Relaxed structures from a DFT study of Rh(CH3)(PF3)2 adsorbed on Rh(111)

They can include metastable forms and reference structures, such as a clean host or a free molecule. Learned potentials proposed many of the starting structures, and made any amorphous part.

A slab (CF6H3P2Rh101), relaxed in rev-vdW-DF2 with the first 50 atoms held:
113
Lattice="13.4753 0 0 -6.7377 11.67 0 0 0 25" pbc="T T F"
Rh 0 1.556 6
Rh 2.695 1.556 6
Rh 5.39 1.556 6
Rh 8.085 1.556 6
Rh 10.78 1.556 6
Rh -1.347 3.89 6
Rh 1.348 3.89 6
Rh 4.043 3.89 6
Rh 6.738 3.89 6
Rh 9.433 3.89 6
Rh -2.695 6.224 6
Rh 0 6.224 6
Rh 2.695 6.224 6
Rh 5.39 6.224 6
Rh 8.085 6.224 6
Rh -4.043 8.558 6
Rh -1.347 8.558 6
Rh 1.348 8.558 6
Rh 4.043 8.558 6
Rh 6.738 8.558 6
Rh -5.39 10.892 6
Rh -2.695 10.892 6
Rh 0 10.892 6
Rh 2.695 10.892 6
Rh 5.39 10.892 6
Rh 1.348 0.778 8.2
Rh 4.043 0.778 8.2
Rh 6.738 0.778 8.2
Rh 9.433 0.778 8.2
Rh 12.128 0.778 8.2
Rh 0 3.112 8.2
Rh 2.695 3.112 8.2
Rh 5.39 3.112 8.2
Rh 8.085 3.112 8.2
Rh 10.78 3.112 8.2
Rh -1.347 5.446 8.2
Rh 1.348 5.446 8.2
Rh 4.043 5.446 8.2
Rh 6.738 5.446 8.2
Rh 9.433 5.446 8.2
Rh -2.695 7.78 8.2
Rh 0 7.78 8.2
Rh 2.695 7.78 8.2
Rh 5.39 7.78 8.2
Rh 8.085 7.78 8.2
Rh -4.043 10.114 8.2
Rh -1.347 10.114 8.2
Rh 1.348 10.114 8.2
Rh 4.043 10.114 8.2
Rh 6.738 10.114 8.2
Rh 2.7 4.681 10.344
Rh 0.001 0.013 10.369
Rh 2.694 0.003 10.362
Rh 10.78 0.002 10.358
Rh -1.343 2.34 10.365
Rh 1.344 2.347 10.369
Rh 4.04 2.337 10.357
Rh 6.737 2.334 10.36
Rh 9.434 2.336 10.357
Rh -2.683 4.672 10.37
Rh 0.004 4.678 10.381
Rh 5.39 4.669 10.359
Rh 8.086 4.669 10.357
Rh -4.033 6.997 10.363
Rh -1.328 6.993 10.389
Rh 1.338 6.993 10.38
Rh 4.038 7.001 10.363
Rh 6.738 7.003 10.358
Rh -5.388 9.337 10.359
Rh -2.691 9.329 10.362
Rh 0 9.331 10.36
Rh 2.689 9.329 10.364
Rh 5.39 9.338 10.359
Rh -1.349 11.668 10.358
Rh 1.347 11.668 10.357
Rh 2.706 1.546 12.532
Rh 10.771 1.538 12.529
Rh 5.395 1.553 12.526
Rh 8.082 1.553 12.527
Rh -1.407 3.862 12.522
Rh 1.401 3.87 12.543
Rh 4.045 3.885 12.528
Rh 6.738 3.887 12.529
Rh 9.417 3.887 12.524
Rh -2.717 6.226 12.533
Rh 2.725 6.218 12.528
Rh 5.398 6.224 12.529
Rh 8.08 6.225 12.528
Rh -4.046 8.561 12.529
Rh -1.355 8.569 12.531
Rh 1.359 8.575 12.528
Rh 4.055 8.562 12.529
Rh 6.74 8.558 12.529
Rh -5.387 10.89 12.529
Rh -2.693 10.889 12.529
Rh 0.001 10.897 12.527
Rh 2.698 10.892 12.528
Rh 5.39 10.889 12.532
Rh 0.003 1.556 12.555
Rh 0.015 6.22 12.804
Rh -0.167 4.053 14.676
P 0.297 6.584 14.938
H 1.151 1.783 15.047
F 0.911 8.072 15.133
C 0.528 2.399 15.715
F 10.365 4.967 15.757
F 10.726 2.619 15.912
P -1.912 3.958 15.932
F 1.397 5.95 15.918
F -0.88 6.851 15.969
H -0.199 1.765 16.236
H 1.17 2.938 16.437
F -1.746 4.075 17.499

A slab (CF6H3P2Rh101), relaxed in rev-vdW-DF2 with the first 50 atoms held:
113
Lattice="13.4753 0 0 -6.7377 11.67 0 0 0 25" pbc="T T F"
Rh 0 1.556 6
Rh 2.695 1.556 6
Rh 5.39 1.556 6
Rh 8.085 1.556 6
Rh 10.78 1.556 6
Rh -1.347 3.89 6
Rh 1.348 3.89 6
Rh 4.043 3.89 6
Rh 6.738 3.89 6
Rh 9.433 3.89 6
Rh -2.695 6.224 6
Rh 0 6.224 6
Rh 2.695 6.224 6
Rh 5.39 6.224 6
Rh 8.085 6.224 6
Rh -4.043 8.558 6
Rh -1.347 8.558 6
Rh 1.348 8.558 6
Rh 4.043 8.558 6
Rh 6.738 8.558 6
Rh -5.39 10.892 6
Rh -2.695 10.892 6
Rh 0 10.892 6
Rh 2.695 10.892 6
Rh 5.39 10.892 6
Rh 1.348 0.778 8.2
Rh 4.043 0.778 8.2
Rh 6.738 0.778 8.2
Rh 9.433 0.778 8.2
Rh 12.128 0.778 8.2
Rh 0 3.112 8.2
Rh 2.695 3.112 8.2
Rh 5.39 3.112 8.2
Rh 8.085 3.112 8.2
Rh 10.78 3.112 8.2
Rh -1.347 5.446 8.2
Rh 1.348 5.446 8.2
Rh 4.043 5.446 8.2
Rh 6.738 5.446 8.2
Rh 9.433 5.446 8.2
Rh -2.695 7.78 8.2
Rh 0 7.78 8.2
Rh 2.695 7.78 8.2
Rh 5.39 7.78 8.2
Rh 8.085 7.78 8.2
Rh -4.043 10.114 8.2
Rh -1.347 10.114 8.2
Rh 1.348 10.114 8.2
Rh 4.043 10.114 8.2
Rh 6.738 10.114 8.2
Rh -2.688 4.673 10.344
Rh 0 -0.001 10.357
Rh 2.696 0 10.359
Rh 5.393 0.004 10.359
Rh 8.082 0.013 10.382
Rh 10.776 0.002 10.363
Rh 1.349 2.333 10.36
Rh 4.051 2.331 10.363
Rh 6.753 2.331 10.392
Rh 9.423 2.333 10.39
Rh 12.121 2.333 10.359
Rh -0.001 4.666 10.361
Rh 2.698 4.665 10.357
Rh 5.398 4.661 10.367
Rh 8.092 4.662 10.359
Rh -1.347 7 10.359
Rh 1.348 7.001 10.356
Rh 4.047 6.996 10.357
Rh 6.744 6.997 10.364
Rh 9.43 6.998 10.361
Rh -5.39 9.334 10.361
Rh -2.694 9.335 10.358
Rh 0.002 9.341 10.361
Rh 2.694 9.343 10.364
Rh 5.391 9.334 10.358
Rh 5.37 1.532 12.538
Rh 0.008 1.552 12.528
Rh 2.692 1.553 12.529
Rh 10.813 1.552 12.534
Rh -1.349 3.889 12.528
Rh 1.349 3.887 12.53
Rh 4.032 3.888 12.522
Rh 6.706 3.907 12.527
Rh -2.691 6.218 12.526
Rh 0.004 6.221 12.528
Rh 2.694 6.22 12.527
Rh 5.386 6.222 12.526
Rh 8.095 6.226 12.547
Rh 1.347 8.543 12.525
Rh 4.049 8.548 12.524
Rh -4.04 8.554 12.527
Rh -1.346 8.55 12.53
Rh 6.741 8.554 12.531
Rh -5.387 10.887 12.528
Rh -2.697 10.882 12.53
Rh -0.018 10.872 12.53
Rh 2.712 10.864 12.524
Rh 5.405 10.883 12.527
Rh 9.465 3.892 12.557
Rh 8.103 1.536 12.792
Rh 7.897 3.599 14.705
P 8.387 1.139 14.932
H 9.277 5.797 15.114
F 2.299 11.32 15.071
F 4.96 2.656 15.761
C 8.575 5.251 15.763
F 7.217 0.794 15.95
F 9.481 1.74 15.942
F 5.3 5.005 15.935
P 6.148 3.674 15.953
H 7.826 5.939 16.172
H 9.122 4.74 16.575
F 6.304 3.545 17.52

A slab (CF6H3P2Rh101), relaxed in rev-vdW-DF2 with the first 50 atoms held:
113
Lattice="13.4753 0 0 -6.7377 11.67 0 0 0 25" pbc="T T F"
Rh 0 1.556 6
Rh 2.695 1.556 6
Rh 5.39 1.556 6
Rh 8.085 1.556 6
Rh 10.78 1.556 6
Rh -1.347 3.89 6
Rh 1.348 3.89 6
Rh 4.043 3.89 6
Rh 6.738 3.89 6
Rh 9.433 3.89 6
Rh -2.695 6.224 6
Rh 0 6.224 6
Rh 2.695 6.224 6
Rh 5.39 6.224 6
Rh 8.085 6.224 6
Rh -4.043 8.558 6
Rh -1.347 8.558 6
Rh 1.348 8.558 6
Rh 4.043 8.558 6
Rh 6.738 8.558 6
Rh -5.39 10.892 6
Rh -2.695 10.892 6
Rh 0 10.892 6
Rh 2.695 10.892 6
Rh 5.39 10.892 6
Rh 1.348 0.778 8.2
Rh 4.043 0.778 8.2
Rh 6.738 0.778 8.2
Rh 9.433 0.778 8.2
Rh 12.128 0.778 8.2
Rh 0 3.112 8.2
Rh 2.695 3.112 8.2
Rh 5.39 3.112 8.2
Rh 8.085 3.112 8.2
Rh 10.78 3.112 8.2
Rh -1.347 5.446 8.2
Rh 1.348 5.446 8.2
Rh 4.043 5.446 8.2
Rh 6.738 5.446 8.2
Rh 9.433 5.446 8.2
Rh -2.695 7.78 8.2
Rh 0 7.78 8.2
Rh 2.695 7.78 8.2
Rh 5.39 7.78 8.2
Rh 8.085 7.78 8.2
Rh -4.043 10.114 8.2
Rh -1.347 10.114 8.2
Rh 1.348 10.114 8.2
Rh 4.043 10.114 8.2
Rh 6.738 10.114 8.2
Rh 0.003 0.003 10.359
Rh 10.781 0.003 10.357
Rh -1.345 2.343 10.363
Rh 1.349 2.342 10.365
Rh 4.043 2.332 10.356
Rh 6.74 2.332 10.358
Rh 9.435 2.336 10.357
Rh -2.683 4.677 10.367
Rh 0 4.685 10.387
Rh 2.695 4.672 10.353
Rh 5.392 4.668 10.358
Rh 8.09 4.67 10.358
Rh -4.034 7.012 10.354
Rh -1.346 7.007 10.388
Rh 1.338 7.003 10.375
Rh 4.042 7.002 10.356
Rh 6.742 7.004 10.356
Rh -5.38 9.333 10.363
Rh -2.677 9.325 10.38
Rh -0.012 9.321 10.381
Rh 2.689 9.331 10.362
Rh 5.393 9.339 10.355
Rh -4.036 11.661 10.361
Rh -1.346 11.664 10.357
Rh 1.341 11.661 10.367
Rh 2.705 1.546 12.527
Rh 0.001 1.551 12.532
Rh 5.395 1.56 12.523
Rh 8.092 1.557 12.527
Rh 10.783 1.555 12.53
Rh 1.364 3.853 12.526
Rh 4.059 3.882 12.523
Rh 6.739 3.886 12.527
Rh 9.427 3.875 12.533
Rh -2.768 6.203 12.498
Rh 2.744 6.234 12.515
Rh 5.402 6.221 12.527
Rh 8.077 6.225 12.526
Rh -4.063 8.564 12.53
Rh 1.383 8.572 12.53
Rh 4.061 8.565 12.527
Rh 6.737 8.561 12.528
Rh -5.394 10.898 12.53
Rh -2.701 10.898 12.523
Rh 0.015 10.906 12.53
Rh 2.711 10.899 12.531
Rh 5.395 10.893 12.527
Rh -1.356 3.882 12.557
Rh 0.085 6.187 12.663
Rh -1.326 8.562 12.77
C 0.662 5.834 14.687
Rh -1.585 6.426 14.651
H 1.072 4.808 14.766
H 1.435 6.57 14.958
P -1.308 8.856 14.982
F -0.888 10.438 15.091
H -0.062 5.827 15.598
F 8.854 6.875 15.814
F -2.601 9.091 15.877
F 9.603 4.626 16.006
P -3.261 6.084 15.97
F -0.21 8.491 16.089
F -3.084 6.286 17.527

A slab (CF6H3P2Rh101), relaxed in rev-vdW-DF2 with the first 50 atoms held:
113
Lattice="13.4753 0 0 -6.7377 11.67 0 0 0 25" pbc="T T F"
Rh 0 1.556 6
Rh 2.695 1.556 6
Rh 5.39 1.556 6
Rh 8.085 1.556 6
Rh 10.78 1.556 6
Rh -1.347 3.89 6
Rh 1.348 3.89 6
Rh 4.043 3.89 6
Rh 6.738 3.89 6
Rh 9.433 3.89 6
Rh -2.695 6.224 6
Rh 0 6.224 6
Rh 2.695 6.224 6
Rh 5.39 6.224 6
Rh 8.085 6.224 6
Rh -4.043 8.558 6
Rh -1.347 8.558 6
Rh 1.348 8.558 6
Rh 4.043 8.558 6
Rh 6.738 8.558 6
Rh -5.39 10.892 6
Rh -2.695 10.892 6
Rh 0 10.892 6
Rh 2.695 10.892 6
Rh 5.39 10.892 6
Rh 1.348 0.778 8.2
Rh 4.043 0.778 8.2
Rh 6.738 0.778 8.2
Rh 9.433 0.778 8.2
Rh 12.128 0.778 8.2
Rh 0 3.112 8.2
Rh 2.695 3.112 8.2
Rh 5.39 3.112 8.2
Rh 8.085 3.112 8.2
Rh 10.78 3.112 8.2
Rh -1.347 5.446 8.2
Rh 1.348 5.446 8.2
Rh 4.043 5.446 8.2
Rh 6.738 5.446 8.2
Rh 9.433 5.446 8.2
Rh -2.695 7.78 8.2
Rh 0 7.78 8.2
Rh 2.695 7.78 8.2
Rh 5.39 7.78 8.2
Rh 8.085 7.78 8.2
Rh -4.043 10.114 8.2
Rh -1.347 10.114 8.2
Rh 1.348 10.114 8.2
Rh 4.043 10.114 8.2
Rh 6.738 10.114 8.2
Rh 2.701 0.009 10.349
Rh 10.774 0.008 10.349
Rh 5.389 0.001 10.36
Rh 8.086 0.001 10.36
Rh -1.341 2.329 10.369
Rh 1.34 2.328 10.368
Rh 4.04 2.334 10.362
Rh 6.737 2.336 10.359
Rh 9.434 2.334 10.363
Rh -2.695 4.666 10.361
Rh -0.001 4.667 10.362
Rh 2.694 4.666 10.362
Rh 5.39 4.672 10.363
Rh 8.084 4.672 10.363
Rh -4.043 7.004 10.362
Rh -1.348 7.001 10.36
Rh 1.347 7.001 10.36
Rh 4.042 7.004 10.362
Rh 6.737 7.007 10.364
Rh -2.698 9.337 10.362
Rh 0 9.336 10.36
Rh 2.697 9.337 10.362
Rh 5.395 9.336 10.374
Rh 8.079 9.336 10.375
Rh 6.738 11.664 10.367
Rh 2.705 1.559 12.528
Rh 5.397 1.557 12.53
Rh 8.083 1.556 12.531
Rh 10.777 1.558 12.527
Rh -1.344 3.883 12.532
Rh 1.349 3.882 12.533
Rh 4.048 3.893 12.532
Rh 6.74 3.889 12.531
Rh 9.432 3.892 12.532
Rh -2.688 6.217 12.53
Rh 0.003 6.219 12.53
Rh 2.693 6.216 12.53
Rh 5.394 6.227 12.533
Rh 8.085 6.226 12.532
Rh -4.031 8.544 12.534
Rh 4.033 8.542 12.536
Rh -1.34 8.554 12.53
Rh 1.344 8.554 12.53
Rh -5.336 10.886 12.537
Rh -2.686 10.893 12.527
Rh 0.002 10.889 12.53
Rh 2.692 10.894 12.527
Rh 5.341 10.882 12.538
Rh 0.002 1.535 12.569
Rh 6.74 8.573 12.583
Rh 6.74 10.764 14.679
H 0.897 1.428 15.579
H 12.568 1.424 15.577
F -4.325 8.73 15.611
F 4.333 8.725 15.612
P -4.988 10.147 15.832
P 4.995 10.142 15.835
C -0.004 0.869 15.863
F -3.67 11.02 15.86
F 3.677 11.014 15.867
H -0.004 0.671 16.942
F -5.177 10.036 17.398
F 5.188 10.028 17.4

A slab (CF6H3P2Rh101), relaxed in rev-vdW-DF2 with the first 50 atoms held:
113
Lattice="13.4753 0 0 -6.7377 11.67 0 0 0 25" pbc="T T F"
Rh 0 1.556 6
Rh 2.695 1.556 6
Rh 5.39 1.556 6
Rh 8.085 1.556 6
Rh 10.78 1.556 6
Rh -1.347 3.89 6
Rh 1.348 3.89 6
Rh 4.043 3.89 6
Rh 6.738 3.89 6
Rh 9.433 3.89 6
Rh -2.695 6.224 6
Rh 0 6.224 6
Rh 2.695 6.224 6
Rh 5.39 6.224 6
Rh 8.085 6.224 6
Rh -4.043 8.558 6
Rh -1.347 8.558 6
Rh 1.348 8.558 6
Rh 4.043 8.558 6
Rh 6.738 8.558 6
Rh -5.39 10.892 6
Rh -2.695 10.892 6
Rh 0 10.892 6
Rh 2.695 10.892 6
Rh 5.39 10.892 6
Rh 1.348 0.778 8.2
Rh 4.043 0.778 8.2
Rh 6.738 0.778 8.2
Rh 9.433 0.778 8.2
Rh 12.128 0.778 8.2
Rh 0 3.112 8.2
Rh 2.695 3.112 8.2
Rh 5.39 3.112 8.2
Rh 8.085 3.112 8.2
Rh 10.78 3.112 8.2
Rh -1.347 5.446 8.2
Rh 1.348 5.446 8.2
Rh 4.043 5.446 8.2
Rh 6.738 5.446 8.2
Rh 9.433 5.446 8.2
Rh -2.695 7.78 8.2
Rh 0 7.78 8.2
Rh 2.695 7.78 8.2
Rh 5.39 7.78 8.2
Rh 8.085 7.78 8.2
Rh -4.043 10.114 8.2
Rh -1.347 10.114 8.2
Rh 1.348 10.114 8.2
Rh 4.043 10.114 8.2
Rh 6.738 10.114 8.2
Rh 8.098 4.667 10.343
Rh 2.696 0 10.359
Rh 5.398 0.009 10.37
Rh 8.085 0.021 10.39
Rh 10.775 0.003 10.361
Rh 13.473 0.001 10.358
Rh 1.349 2.333 10.36
Rh 4.05 2.336 10.365
Rh 6.75 2.334 10.378
Rh 9.42 2.333 10.381
Rh 12.119 2.332 10.365
Rh 0.001 4.668 10.358
Rh 2.705 4.663 10.37
Rh 5.398 4.66 10.369
Rh 10.777 4.665 10.362
Rh -4.042 7.001 10.359
Rh -1.346 7.002 10.357
Rh 1.349 7.003 10.359
Rh 4.044 6.999 10.362
Rh 6.739 6.999 10.358
Rh -5.391 9.336 10.359
Rh -2.693 9.337 10.356
Rh 0.001 9.347 10.361
Rh 2.692 9.344 10.361
Rh 5.389 9.336 10.358
Rh 5.341 1.514 12.518
Rh 0.003 1.555 12.527
Rh 2.68 1.555 12.529
Rh 10.802 1.557 12.525
Rh -1.337 3.897 12.529
Rh 1.347 3.889 12.533
Rh 6.75 3.947 12.545
Rh 9.443 3.919 12.531
Rh -2.689 6.229 12.53
Rh 0.003 6.223 12.527
Rh 2.697 6.225 12.53
Rh 5.39 6.235 12.532
Rh 8.087 6.226 12.531
Rh -1.348 8.55 12.528
Rh -4.043 8.556 12.528
Rh 1.349 8.55 12.53
Rh 4.044 8.559 12.53
Rh 6.74 8.562 12.527
Rh -5.393 10.887 12.528
Rh -2.704 10.872 12.526
Rh -0.008 10.867 12.534
Rh 2.698 10.875 12.529
Rh 5.397 10.885 12.525
Rh 4.046 3.89 12.553
Rh 8.093 1.566 12.801
Rh 6.133 2.489 14.674
P 8.541 1.632 14.939
F 10.14 1.422 15.123
H 4.874 4.793 15.053
C 5.059 3.93 15.712
F -1.301 11.159 15.76
F 3.591 0.985 15.91
P 5.169 1.033 15.932
F 8.55 2.897 15.925
F 8.194 0.473 15.968
H 4.128 3.629 16.205
H 5.835 4.186 16.457
F 5.352 1.12 17.499
